Relaxed surfaces of Lu2AlRe3 (P63/mmc)

Miller indices refer to the conventional cell with roughly a = 5.3 Å, c = 8.8 Å. A slab's termination, or an adsorbate's site, needn't be the most stable one. Unless it was free, the lattice is the bulk crystal's, which may come from another functional.

A (0001) slab (8 Al, 16 Lu and 24 Re atoms), relaxed in r2SCAN:
48
Lattice="5.2928 0 0 0 9.1674 0 0 0 32.9242" pbc="T T F"
Al 0 9.165 7.663
Lu 0 3.066 8.294
Lu 2.646 7.622 8.253
Re 1.342 0.796 9.825
Re 3.951 0.796 9.825
Re 1.312 5.348 9.844
Re 3.981 5.348 9.844
Re 0 7.608 9.808
Re 2.646 3.048 9.869
Lu 2.646 7.627 11.446
Lu 0 3.089 11.463
Al 2.646 4.59 12.046
Al 0 9.163 12.037
Lu 2.646 1.543 12.617
Lu 0 6.108 12.626
Re 0 1.571 14.247
Re 1.36 8.386 14.242
Re 3.933 8.386 14.242
Re 1.292 3.806 14.264
Re 4.001 3.806 14.264
Re 2.646 6.147 14.26
Lu 2.646 1.53 15.868
Lu 0 6.112 15.877
Al 0 9.163 16.449
Al 2.646 4.588 16.475
Lu 2.646 7.639 17.047
Lu 0 3.054 17.057
Re 1.354 0.778 18.66
Re 3.939 0.778 18.66
Re 2.646 3.012 18.678
Re 1.287 5.365 18.682
Re 4.006 5.365 18.682
Re 0 7.604 18.664
Lu 0 3.041 20.307
Lu 2.646 7.643 20.298
Al 2.646 4.588 20.887
Al 0 9.161 20.879
Lu 2.646 1.495 21.462
Lu 0 6.125 21.478
Re 0 1.535 23.055
Re 1.305 3.788 23.099
Re 3.988 3.788 23.099
Re 2.646 6.143 23.116
Re 1.334 8.403 23.08
Re 3.958 8.403 23.08
Lu 2.646 1.518 24.631
Lu 0 6.129 24.671
Al 2.646 4.586 25.261

A (0001) slab (4 Al, 8 Lu and 12 Re atoms), relaxed in r2SCAN with the first 12 atoms held:
24
Lattice="5.2928 0 0 -2.6464 4.5837 0 0 0 32.3352" pbc="T T F"
Al 0 0 12.041
Lu 2.646 1.528 12.63
Re 0 1.567 14.252
Re -1.29 3.8 14.252
Re 1.29 3.8 14.252
Lu 2.646 1.528 15.873
Al 0 0 16.462
Lu 0 3.056 17.051
Re 1.357 0.783 18.673
Re 3.936 0.783 18.673
Re 2.646 3.017 18.673
Lu 0 3.056 20.294
Al 0 0 7.694
Lu 0 3.056 8.209
Re 1.341 0.774 9.834
Re 3.951 0.774 9.834
Re 2.646 3.035 9.834
Lu 0 3.056 11.457
Al 0 0 20.891
Lu 2.646 1.528 21.468
Re 0 1.543 23.088
Re -1.31 3.812 23.088
Re 1.31 3.812 23.088
Lu 2.646 1.528 24.592

A (10-12) slab (8 Al, 16 Lu and 24 Re atoms), relaxed in r2SCAN:
48
Lattice="5.2928 0 0 0 12.7367 0 0 0 27.7556" pbc="T T F"
Lu 0 3.526 7.779
Re 1.336 0.792 8.231
Re 3.956 0.792 8.231
Lu 2.646 10.883 8.377
Re 0 6.451 8.804
Al 0 9.168 9.073
Al 2.646 2.803 9.229
Re 0 11.887 9.601
Lu 2.646 7.684 9.671
Re 1.343 4.935 10.157
Re 3.95 4.935 10.157
Lu 0 2.165 10.632
Lu 2.646 0.25 10.845
Re 1.368 10.192 11.181
Re 3.925 10.192 11.181
Lu 0 7.433 11.606
Re 2.646 3.24 11.864
Al 2.646 5.924 12.281
Al 0 12.248 12.307
Re 2.646 8.587 12.74
Lu 0 4.403 12.924
Re 1.349 1.62 13.365
Re 3.944 1.62 13.365
Lu 2.646 11.587 13.79
Lu 0 9.668 13.966
Re 1.298 6.897 14.39
Re 3.995 6.897 14.39
Lu 2.646 4.115 14.831
Re 0 12.668 15.015
Al 2.646 9.007 15.448
Al 0 2.593 15.475
Re 0 5.278 15.891
Lu 2.646 1.085 16.15
Re 1.278 11.062 16.575
Re 4.014 11.062 16.575
Lu 0 8.268 16.911
Lu 2.646 6.352 17.124
Re 1.303 3.583 17.598
Re 3.989 3.583 17.598
Lu 0 0.834 18.085
Re 2.646 9.367 18.154
Al 0 5.715 18.527
Al 2.646 12.087 18.682
Re 2.646 2.067 18.952
Lu 0 10.371 19.379
Re 1.31 7.725 19.524
Re 3.983 7.725 19.524
Lu 2.646 4.992 19.977
